Relaxed structures from a DFT study of Ti at the coincidence interface of Mo(110) with N-terminated TiN(111)

They can include metastable forms and reference structures, such as a clean host or a free molecule. Learned potentials proposed many of the starting structures, and made any amorphous part.

A slab (Mo82N52Ti40), relaxed in r2SCAN with the first 40 atoms held:
174
Lattice="7.2762 2.5725 0 -1.819 12.8626 0 0 0 32.88" pbc="T T F"
Ti 1.447 0.794 12.41
Ti 2.827 3.326 12.444
Ti 5.783 3.336 12.438
Ti 1.125 11.125 12.406
Ti 4.052 11.103 12.439
Ti 2.544 13.684 12.387
Ti 5.472 13.695 12.376
Ti -0.108 3.313 12.483
Ti 4.223 5.902 12.506
Ti -0.28 8.522 12.495
Ti 5.615 8.504 12.55
Ti 1.272 5.947 12.568
Ti 2.655 8.497 12.605
N 1.364 2.379 13.618
N 4.292 2.438 13.577
N 1.12 12.862 13.637
N 5.439 15.36 13.578
N 2.763 4.922 13.72
N 5.657 4.893 13.733
N -0.326 10.363 13.742
N 4.077 12.933 13.737
N -0.099 4.889 13.768
N 4.308 7.502 13.803
N 2.532 10.395 13.789
N 5.403 10.395 13.829
N 1.118 7.726 13.937
Mo 1.327 3.854 15.044
Mo 4.039 3.883 15.068
Mo 5.771 6.43 15.09
Mo 2.882 6.502 15.072
Mo 1.113 11.383 15.127
Mo 5.624 13.909 15.115
Mo 2.06 1.147 15.241
Mo 6.667 3.719 15.226
Mo -0.511 8.806 15.199
Mo 3.935 11.397 15.161
Mo 2.918 13.994 15.183
Mo 0.17 6.25 15.302
Mo 4.79 8.903 15.285
Mo 2.164 9.014 15.379
N 1.362 2.517 6.519
N 4.303 2.508 6.506
N 5.698 5.094 6.538
N -0.303 10.194 6.533
N 1.09 12.778 6.503
N 4.032 12.771 6.515
N 5.424 15.36 6.5
N -0.177 5.085 6.577
N 2.76 5.092 6.557
N 1.23 7.635 6.587
N 4.165 7.646 6.587
N 2.635 10.194 6.555
N 5.572 10.198 6.574
Ti -0.105 1.631 7.282
Ti 2.833 1.625 7.273
Ti 1.299 4.211 7.33
Ti 4.235 4.208 7.303
Ti -0.385 11.911 7.28
Ti 2.557 11.912 7.297
Ti 5.498 11.915 7.321
Ti 3.952 14.485 7.273
Ti -0.235 6.782 7.385
Ti 2.702 6.784 7.378
Ti 5.639 6.787 7.359
Ti 1.163 9.346 7.35
Ti 4.103 9.35 7.372
N 1.431 0.797 8.808
N 2.819 3.379 8.849
N 5.766 3.376 8.823
N 1.159 11.055 8.846
N 2.554 13.647 8.806
N 5.496 13.635 8.82
N -0.118 3.372 8.877
N 1.288 5.933 8.917
N 4.218 5.938 8.902
N -0.245 8.486 8.899
N 2.692 8.491 8.92
N 5.625 8.498 8.921
N 4.093 11.053 8.874
Ti 1.372 2.464 9.945
Ti 5.439 15.339 9.949
Ti 4.322 2.474 9.951
Ti 5.705 5.049 9.969
Ti 2.76 5.055 10.001
Ti -0.303 10.2 9.984
Ti 2.643 10.196 10.017
Ti 5.591 10.205 10.05
Ti 1.105 12.768 9.954
Ti 4.034 12.773 9.965
Ti -0.168 5.066 10.06
Ti 1.249 7.634 10.095
Ti 4.177 7.643 10.088
N -0.066 1.634 11.197
N 2.874 1.64 11.174
N 4.273 4.204 11.227
N -0.345 11.935 11.176
N 2.589 11.936 11.207
N 5.526 11.935 11.243
N 3.994 14.505 11.169
N 1.329 4.203 11.272
N -0.211 6.778 11.333
N 2.729 6.773 11.337
N 5.67 6.769 11.3
N 1.194 9.359 11.295
N 4.12 9.354 11.33
Mo 2.985 2.506 17.34
Mo 5.732 2.489 17.342
Mo 0.264 2.51 17.376
Mo 2.103 5.071 17.389
Mo 4.812 5.089 17.382
Mo -0.622 12.755 17.373
Mo 2.096 12.761 17.41
Mo 4.819 12.759 17.418
Mo -0.641 5.044 17.467
Mo 1.183 7.621 17.496
Mo 3.916 7.613 17.48
Mo 0.257 10.205 17.455
Mo 3.002 10.226 17.513
Mo 5.722 10.211 17.49
Mo 2.086 1.206 19.631
Mo 1.206 3.765 19.638
Mo 3.928 3.767 19.624
Mo 6.645 3.769 19.62
Mo -1.575 11.5 19.644
Mo 2.983 14.066 19.636
Mo 0.28 6.333 19.68
Mo 3.015 6.332 19.67
Mo 5.751 6.329 19.663
Mo -0.648 8.92 19.677
Mo 2.089 8.912 19.692
Mo 4.824 8.913 19.692
Mo 1.151 11.497 19.654
Mo 3.889 11.5 19.677
Mo 0.278 2.474 21.892
Mo 3.005 2.485 21.874
Mo 5.73 2.494 21.89
Mo -0.627 5.05 21.886
Mo 2.103 5.042 21.875
Mo 4.832 5.047 21.871
Mo 1.183 7.627 21.886
Mo 3.915 7.615 21.895
Mo 0.265 10.215 21.881
Mo 2.996 10.206 21.892
Mo 5.728 10.2 21.891
Mo -0.64 12.782 21.874
Mo 2.091 12.797 21.885
Mo 4.814 12.784 21.877
Mo 2.096 1.199 24.12
Mo 1.184 3.761 24.11
Mo 3.925 3.76 24.142
Mo 6.639 3.76 24.115
Mo 0.285 6.336 24.144
Mo 3.01 6.339 24.104
Mo 5.734 6.335 24.128
Mo -0.634 8.921 24.105
Mo 2.1 8.911 24.128
Mo 4.829 8.918 24.123
Mo -1.568 11.508 24.127
Mo 1.181 11.492 24.116
Mo 3.914 11.492 24.128
Mo 3.008 14.064 24.117
Mo 0.34 2.534 26.192
Mo 3.004 2.452 26.202
Mo -0.651 5.077 26.248
Mo 4.853 5.092 26.208
Mo 3.945 7.585 26.241
Mo 1.17 7.671 26.238
Mo 0.248 10.199 26.232
Mo 3 10.186 26.242
Mo 2.031 12.734 26.199
Mo 4.838 12.714 26.215
Mo -0.613 12.767 26.206
Ti 2.123 5.058 26.325
Mo 5.702 10.228 26.258

A slab (Mo82N52Ti40), relaxed in r2SCAN with the first 40 atoms held:
174
Lattice="7.2762 2.5725 0 -1.819 12.8626 0 0 0 32.88" pbc="T T F"
Ti 1.447 0.794 12.41
Ti 2.827 3.326 12.444
Ti 5.783 3.336 12.438
Ti 1.125 11.125 12.406
Ti 4.052 11.103 12.439
Ti 2.544 13.684 12.387
Ti 5.472 13.695 12.376
Ti -0.108 3.313 12.483
Ti 4.223 5.902 12.506
Ti -0.28 8.522 12.495
Ti 5.615 8.504 12.55
Ti 1.272 5.947 12.568
Ti 2.655 8.497 12.605
N 1.364 2.379 13.618
N 4.292 2.438 13.577
N 1.12 12.862 13.637
N 5.439 15.36 13.578
N 2.763 4.922 13.72
N 5.657 4.893 13.733
N -0.326 10.363 13.742
N 4.077 12.933 13.737
N -0.099 4.889 13.768
N 4.308 7.502 13.803
N 2.532 10.395 13.789
N 5.403 10.395 13.829
N 1.118 7.726 13.937
Mo 1.327 3.854 15.044
Mo 4.039 3.883 15.068
Mo 5.771 6.43 15.09
Mo 2.882 6.502 15.072
Mo 1.113 11.383 15.127
Mo 5.624 13.909 15.115
Mo 2.06 1.147 15.241
Mo 6.667 3.719 15.226
Mo -0.511 8.806 15.199
Mo 3.935 11.397 15.161
Mo 2.918 13.994 15.183
Mo 0.17 6.25 15.302
Mo 4.79 8.903 15.285
Mo 2.164 9.014 15.379
N 1.363 2.516 6.519
N 4.303 2.508 6.507
N 5.698 5.094 6.538
N -0.303 10.194 6.533
N 1.09 12.778 6.503
N 4.032 12.771 6.515
N 5.425 15.36 6.5
N -0.176 5.085 6.577
N 2.76 5.092 6.558
N 1.23 7.635 6.587
N 4.164 7.645 6.587
N 2.635 10.193 6.556
N 5.572 10.198 6.574
Ti -0.105 1.63 7.283
Ti 2.834 1.625 7.273
Ti 1.299 4.21 7.331
Ti 4.235 4.208 7.304
Ti -0.384 11.911 7.28
Ti 2.557 11.912 7.298
Ti 5.498 11.915 7.321
Ti 3.952 14.485 7.273
Ti -0.235 6.781 7.385
Ti 2.702 6.784 7.379
Ti 5.639 6.787 7.36
Ti 1.163 9.346 7.35
Ti 4.104 9.349 7.372
N 1.431 0.797 8.808
N 2.819 3.378 8.849
N 5.766 3.375 8.823
N 1.158 11.055 8.845
N 2.554 13.647 8.806
N 5.497 13.635 8.82
N -0.118 3.372 8.877
N 1.287 5.933 8.917
N 4.218 5.938 8.901
N -0.246 8.486 8.899
N 2.691 8.491 8.92
N 5.625 8.498 8.921
N 4.093 11.053 8.874
Ti 1.372 2.464 9.946
Ti 5.439 15.339 9.949
Ti 4.321 2.474 9.951
Ti 5.705 5.049 9.969
Ti 2.761 5.056 10.002
Ti -0.303 10.201 9.984
Ti 2.642 10.196 10.018
Ti 1.106 12.769 9.955
Ti 4.034 12.773 9.964
Ti -0.167 5.067 10.06
Ti 1.248 7.634 10.095
Ti 4.177 7.643 10.088
Ti 5.59 10.205 10.05
N -0.066 1.634 11.197
N 2.874 1.64 11.173
N 4.272 4.203 11.227
N -0.345 11.934 11.176
N 2.589 11.936 11.207
N 5.525 11.936 11.243
N 3.994 14.505 11.169
N 1.329 4.204 11.273
N -0.211 6.778 11.333
N 2.729 6.773 11.337
N 5.67 6.769 11.3
N 1.194 9.359 11.295
N 4.12 9.353 11.33
Mo 2.98 2.51 17.341
Mo 5.728 2.49 17.341
Mo 0.258 2.512 17.375
Mo 2.098 5.076 17.383
Mo 4.806 5.093 17.38
Mo -0.625 12.756 17.378
Mo 2.089 12.763 17.407
Mo 4.81 12.764 17.42
Mo -0.648 5.05 17.472
Mo 1.176 7.627 17.496
Mo 3.907 7.62 17.478
Mo 0.247 10.209 17.451
Mo 2.994 10.232 17.518
Mo 5.717 10.217 17.488
Mo 2.079 1.207 19.623
Mo 1.195 3.767 19.643
Mo 3.92 3.774 19.622
Mo 6.638 3.778 19.616
Mo 5.734 6.338 19.649
Mo 2.973 14.071 19.648
Mo 0.272 6.338 19.674
Mo 3.004 6.34 19.663
Mo -0.664 8.926 19.677
Mo 2.068 8.926 19.69
Mo 4.811 8.921 19.698
Mo -1.581 11.502 19.657
Mo 1.144 11.506 19.67
Mo 3.878 11.505 19.669
Mo 0.262 2.484 21.865
Mo 2.984 2.488 21.881
Mo 5.705 2.49 21.889
Mo -0.639 5.056 21.877
Mo 2.088 5.053 21.87
Mo 4.817 5.052 21.873
Mo 1.175 7.636 21.889
Mo 3.903 7.632 21.878
Mo 0.263 10.228 21.899
Mo 2.988 10.223 21.898
Mo 5.716 10.219 21.887
Mo -0.66 12.792 21.876
Mo 2.074 12.796 21.884
Mo 4.804 12.799 21.896
Mo 2.103 1.201 24.104
Mo 1.163 3.772 24.107
Mo 3.894 3.786 24.114
Mo 6.635 3.762 24.135
Mo 0.269 6.344 24.12
Mo 2.993 6.347 24.119
Mo 5.714 6.354 24.115
Mo -0.648 8.924 24.122
Mo 2.088 8.923 24.121
Mo 4.814 8.926 24.113
Mo -1.563 11.499 24.121
Mo 1.154 11.512 24.149
Mo 3.864 11.519 24.134
Mo 2.984 14.066 24.139
Mo 0.272 2.52 26.237
Mo 5.719 2.529 26.213
Mo 2.98 2.569 26.195
Mo 2.121 5.046 26.249
Mo -0.643 5.072 26.236
Mo 4.832 5.093 26.242
Mo 1.154 7.612 26.235
Mo 3.872 7.656 26.249
Mo 0.229 10.114 26.199
Mo 3.005 10.15 26.221
Mo 5.662 10.191 26.231
Mo 4.866 12.84 26.204
Ti -0.641 12.781 26.303

A slab (Mo82N52Ti40), relaxed in r2SCAN with the first 40 atoms held:
174
Lattice="7.2762 2.5725 0 -1.819 12.8626 0 0 0 32.88" pbc="T T F"
Ti 1.447 0.794 12.41
Ti 2.827 3.326 12.444
Ti 5.783 3.336 12.438
Ti 1.125 11.125 12.406
Ti 4.052 11.103 12.439
Ti 2.544 13.684 12.387
Ti 5.472 13.695 12.376
Ti -0.108 3.313 12.483
Ti 4.223 5.902 12.506
Ti -0.28 8.522 12.495
Ti 5.615 8.504 12.55
Ti 1.272 5.947 12.568
Ti 2.655 8.497 12.605
N 1.364 2.379 13.618
N 4.292 2.438 13.577
N 1.12 12.862 13.637
N 5.439 15.36 13.578
N 2.763 4.922 13.72
N 5.657 4.893 13.733
N -0.326 10.363 13.742
N 4.077 12.933 13.737
N -0.099 4.889 13.768
N 4.308 7.502 13.803
N 2.532 10.395 13.789
N 5.403 10.395 13.829
N 1.118 7.726 13.937
Mo 1.327 3.854 15.044
Mo 4.039 3.883 15.068
Mo 5.771 6.43 15.09
Mo 2.882 6.502 15.072
Mo 1.113 11.383 15.127
Mo 5.624 13.909 15.115
Mo 2.06 1.147 15.241
Mo 6.667 3.719 15.226
Mo -0.511 8.806 15.199
Mo 3.935 11.397 15.161
Mo 2.918 13.994 15.183
Mo 0.17 6.25 15.302
Mo 4.79 8.903 15.285
Mo 2.164 9.014 15.379
N 1.363 2.516 6.519
N 4.303 2.508 6.507
N 5.699 5.094 6.538
N -0.302 10.194 6.533
N 1.091 12.778 6.503
N 4.033 12.771 6.514
N 5.425 15.36 6.5
N -0.176 5.084 6.577
N 2.761 5.092 6.558
N 1.231 7.635 6.587
N 4.165 7.645 6.587
N 2.636 10.193 6.555
N 5.573 10.198 6.574
Ti -0.104 1.63 7.282
Ti 2.835 1.625 7.273
Ti 1.3 4.21 7.33
Ti 4.236 4.207 7.303
Ti -0.383 11.911 7.28
Ti 2.558 11.912 7.297
Ti 5.499 11.914 7.322
Ti 3.953 14.484 7.273
Ti -0.234 6.782 7.385
Ti 2.703 6.784 7.379
Ti 5.64 6.787 7.359
Ti 1.163 9.346 7.35
Ti 4.104 9.349 7.372
N 1.432 0.797 8.807
N 2.82 3.378 8.849
N 5.766 3.375 8.823
N 1.158 11.055 8.845
N 2.554 13.646 8.806
N 5.496 13.635 8.82
N -0.118 3.372 8.877
N 1.287 5.933 8.917
N 4.218 5.938 8.902
N -0.245 8.485 8.899
N 2.692 8.492 8.92
N 5.625 8.498 8.921
N 4.092 11.053 8.873
Ti 1.372 2.462 9.946
Ti 5.439 15.338 9.95
Ti 4.321 2.474 9.952
Ti 5.706 5.046 9.967
Ti 2.761 5.054 10.001
Ti -0.303 10.2 9.985
Ti 2.642 10.195 10.017
Ti 1.106 12.768 9.954
Ti 4.034 12.772 9.963
Ti -0.167 5.065 10.059
Ti 1.247 7.634 10.095
Ti 4.176 7.641 10.088
Ti 5.59 10.203 10.051
N -0.066 1.633 11.196
N 2.874 1.64 11.173
N 4.273 4.204 11.226
N -0.345 11.934 11.176
N 2.589 11.935 11.207
N 5.526 11.935 11.243
N 3.993 14.504 11.169
N 1.328 4.203 11.272
N -0.211 6.777 11.333
N 2.729 6.772 11.337
N 5.67 6.769 11.3
N 1.194 9.359 11.294
N 4.12 9.353 11.329
Mo 2.983 2.508 17.335
Mo 5.73 2.492 17.342
Mo 0.26 2.515 17.376
Mo 2.099 5.077 17.388
Mo 4.808 5.093 17.383
Mo -0.624 12.758 17.37
Mo 2.095 12.764 17.408
Mo 4.815 12.765 17.413
Mo -0.645 5.05 17.467
Mo 1.179 7.624 17.491
Mo 3.91 7.621 17.485
Mo 0.256 10.209 17.453
Mo 3.001 10.23 17.518
Mo 5.721 10.216 17.492
Mo 2.085 1.212 19.625
Mo 1.202 3.773 19.633
Mo 3.924 3.781 19.627
Mo 6.642 3.78 19.615
Mo 2.979 14.074 19.643
Mo 0.276 6.342 19.689
Mo 3.01 6.345 19.667
Mo 5.741 6.342 19.658
Mo -0.656 8.922 19.671
Mo 2.082 8.924 19.695
Mo 4.819 8.916 19.7
Mo -1.577 11.505 19.651
Mo 1.149 11.504 19.658
Mo 3.886 11.504 19.68
Mo 0.267 2.495 21.863
Mo 2.986 2.497 21.873
Mo 5.712 2.488 21.881
Mo -0.63 5.061 21.888
Mo 2.1 5.058 21.895
Mo 4.82 5.061 21.864
Mo 1.181 7.636 21.892
Mo 3.913 7.635 21.898
Mo 0.267 10.22 21.884
Mo 2.994 10.216 21.886
Mo 5.721 10.218 21.909
Mo -0.65 12.794 21.858
Mo 2.089 12.811 21.88
Mo 4.819 12.794 21.882
Mo 6.65 3.794 24.041
Mo 2.108 1.195 24.097
Mo 1.192 3.779 24.101
Mo 3.946 3.771 24.125
Mo 3.002 6.35 24.128
Mo 0.272 6.353 24.135
Mo -0.652 8.93 24.105
Mo 4.818 8.928 24.133
Mo -1.573 11.53 24.114
Mo 1.158 11.497 24.05
Mo 3.865 11.518 24.131
Mo 2.997 14.077 24.14
Mo 5.736 6.357 24.165
Mo 2.082 8.924 24.17
Mo 0.368 2.437 26.236
Mo 3.042 2.593 26.19
Mo 4.918 5.002 26.191
Mo 2.115 5.088 26.223
Mo 5.701 10.193 26.224
Mo 0.167 10.267 26.241
Mo 2.896 10.283 26.193
Mo 4.778 12.678 26.203
Mo -0.591 5.046 26.258
Ti 3.912 7.639 26.344
Mo 1.137 7.661 26.256
Mo 0.589 12.77 26.403
Mo 5.377 15.377 26.407

A slab (Mo82N52Ti40), relaxed in r2SCAN with the first 40 atoms held:
174
Lattice="7.2762 2.5725 0 -1.819 12.8626 0 0 0 32.88" pbc="T T F"
Ti 1.447 0.794 12.41
Ti 2.827 3.326 12.444
Ti 5.783 3.336 12.438
Ti 1.125 11.125 12.406
Ti 4.052 11.103 12.439
Ti 2.544 13.684 12.387
Ti 5.472 13.695 12.376
Ti -0.108 3.313 12.483
Ti 4.223 5.902 12.506
Ti -0.28 8.522 12.495
Ti 5.615 8.504 12.55
Ti 1.272 5.947 12.568
Ti 2.655 8.497 12.605
N 1.364 2.379 13.618
N 4.292 2.438 13.577
N 1.12 12.862 13.637
N 5.439 15.36 13.578
N 2.763 4.922 13.72
N 5.657 4.893 13.733
N -0.326 10.363 13.742
N 4.077 12.933 13.737
N -0.099 4.889 13.768
N 4.308 7.502 13.803
N 2.532 10.395 13.789
N 5.403 10.395 13.829
N 1.118 7.726 13.937
Mo 1.327 3.854 15.044
Mo 4.039 3.883 15.068
Mo 5.771 6.43 15.09
Mo 2.882 6.502 15.072
Mo 1.113 11.383 15.127
Mo 5.624 13.909 15.115
Mo 2.06 1.147 15.241
Mo 6.667 3.719 15.226
Mo -0.511 8.806 15.199
Mo 3.935 11.397 15.161
Mo 2.918 13.994 15.183
Mo 0.17 6.25 15.302
Mo 4.79 8.903 15.285
Mo 2.164 9.014 15.379
N 1.363 2.516 6.519
N 4.303 2.508 6.507
N 5.699 5.094 6.538
N -0.302 10.194 6.533
N 1.09 12.778 6.503
N 4.033 12.771 6.515
N 5.425 15.36 6.5
N -0.176 5.085 6.577
N 2.76 5.092 6.558
N 1.231 7.635 6.587
N 4.165 7.645 6.587
N 2.636 10.193 6.555
N 5.572 10.198 6.574
Ti -0.104 1.63 7.283
Ti 2.834 1.625 7.273
Ti 1.299 4.21 7.331
Ti 4.235 4.208 7.304
Ti -0.384 11.911 7.28
Ti 2.557 11.912 7.297
Ti 5.499 11.915 7.321
Ti 3.953 14.485 7.274
Ti -0.235 6.782 7.385
Ti 2.702 6.784 7.379
Ti 5.639 6.787 7.36
Ti 1.163 9.346 7.35
Ti 4.104 9.349 7.372
N 1.432 0.797 8.807
N 2.82 3.378 8.849
N 5.766 3.375 8.822
N 1.159 11.055 8.845
N 2.554 13.647 8.806
N 5.497 13.635 8.82
N -0.118 3.372 8.877
N 1.287 5.933 8.917
N 4.218 5.938 8.901
N -0.246 8.485 8.899
N 2.691 8.492 8.92
N 5.625 8.498 8.921
N 4.093 11.053 8.873
Ti 1.372 2.464 9.946
Ti 5.439 15.339 9.949
Ti 4.321 2.474 9.951
Ti 5.705 5.048 9.968
Ti 2.761 5.055 10.001
Ti -0.304 10.201 9.984
Ti 2.642 10.196 10.017
Ti 5.59 10.205 10.049
Ti 1.105 12.769 9.954
Ti 4.034 12.773 9.965
Ti -0.167 5.066 10.06
Ti 1.248 7.635 10.094
Ti 4.177 7.643 10.088
N -0.066 1.634 11.196
N 2.874 1.64 11.173
N 4.273 4.204 11.227
N -0.345 11.934 11.176
N 2.589 11.936 11.207
N 5.526 11.935 11.243
N 3.993 14.505 11.169
N 1.329 4.203 11.272
N -0.211 6.778 11.333
N 2.728 6.773 11.337
N 5.67 6.769 11.3
N 1.194 9.359 11.295
N 4.12 9.353 11.329
Mo 2.982 2.509 17.336
Mo 5.729 2.489 17.34
Mo 0.258 2.513 17.375
Mo 2.099 5.077 17.389
Mo 4.807 5.093 17.383
Mo -0.622 12.756 17.373
Mo 2.095 12.763 17.407
Mo 4.815 12.761 17.417
Mo -0.645 5.049 17.468
Mo 1.175 7.624 17.495
Mo 3.909 7.62 17.484
Mo 0.254 10.207 17.453
Mo 2.998 10.228 17.518
Mo 5.719 10.216 17.492
Mo 2.083 1.209 19.623
Mo 1.2 3.774 19.638
Mo 3.923 3.778 19.622
Mo 6.641 3.78 19.615
Mo 2.977 14.072 19.641
Mo 0.273 6.342 19.687
Mo 3.006 6.343 19.666
Mo 5.739 6.341 19.654
Mo -0.657 8.917 19.683
Mo 2.08 8.922 19.697
Mo 4.817 8.911 19.696
Mo -1.576 11.503 19.651
Mo 1.147 11.498 19.664
Mo 3.888 11.502 19.681
Mo 0.259 2.493 21.856
Mo 2.988 2.493 21.87
Mo 5.717 2.487 21.876
Mo -0.637 5.06 21.894
Mo 2.094 5.051 21.886
Mo 4.814 5.058 21.866
Mo 1.178 7.632 21.905
Mo 3.91 7.632 21.905
Mo 0.266 10.217 21.886
Mo 2.997 10.199 21.887
Mo 5.727 10.219 21.912
Mo -0.652 12.793 21.859
Mo 2.08 12.797 21.87
Mo 4.807 12.795 21.879
Mo 6.644 3.799 24.046
Mo 2.111 1.209 24.065
Mo 1.194 3.776 24.119
Mo 3.943 3.772 24.123
Mo 0.266 6.341 24.143
Mo 3 6.345 24.141
Mo -0.685 8.923 24.138
Mo -1.549 11.524 24.134
Mo 1.156 11.487 24.058
Mo 3.859 11.504 24.104
Mo 3.02 14.08 24.146
Mo 5.744 6.346 24.153
Mo 2.046 8.927 24.177
Mo 4.807 8.909 24.156
Mo 3.101 2.477 26.146
Mo 0.347 2.421 26.214
Mo 4.856 5.049 26.217
Mo 2.106 5.059 26.232
Mo 2.959 10.207 26.214
Mo 5.703 10.209 26.22
Mo 4.487 12.75 26.157
Mo -0.641 5.031 26.269
Mo 1.173 7.595 26.261
Mo 3.907 7.626 26.268
Mo 0.614 12.731 26.312
Ti 0.092 10.25 26.368
Mo 5.216 15.335 26.352
